Relaxed crystal structures

Sb2Si3O9 (P63/m), relaxed in HSE06:
{"group": "P6_3/m", "cell": {"a": 6.966, "c": 9.486}, "sites": [["Sb", "4f", "1/3", "2/3", 0.0043], ["Si", "6h", 0.2771, 0.076, 0.25], ["O", "6h", 0.0665, 0.8232, 0.25], ["O", "12i", 0.1049, 0.685, 0.6094]]}

Bi2Sn3O9 (P63/m), relaxed in HSE06:
{"group": "P6_3/m", "cell": {"a": 7.441, "c": 10.795}, "sites": [["Bi", "4f", "1/3", "2/3", 0.0126], ["Sn", "6h", 0.3077, 0.0898, 0.25], ["O", "6h", 0.0792, 0.8026, 0.25], ["O", "12i", 0.0911, 0.6393, 0.601]]}

Ge3Sb2O9 (P63/m), relaxed in HSE06:
{"group": "P6_3/m", "cell": {"a": 7.174, "c": 9.915}, "sites": [["Ge", "6h", 0.08, 0.2861, 0.25], ["Sb", "4f", "1/3", "2/3", 0.5025], ["O", "6h", 0.2588, 0.187, 0.25], ["O", "12i", 0.1033, 0.4314, 0.1048]]}

La2Sn3O9 (P63/mmc), relaxed in HSE06:
{"group": "P6_3/mmc", "cell": {"a": 6.862, "c": 10.357}, "sites": [["La", "4f", "1/3", "2/3", 0.0677], ["Sn", "6h", 0.8161, 0.6322, 0.25], ["O", "6h", 0.1451, 0.2902, 0.25], ["O", "12k", 0.4609, 0.9218, 0.622]]}
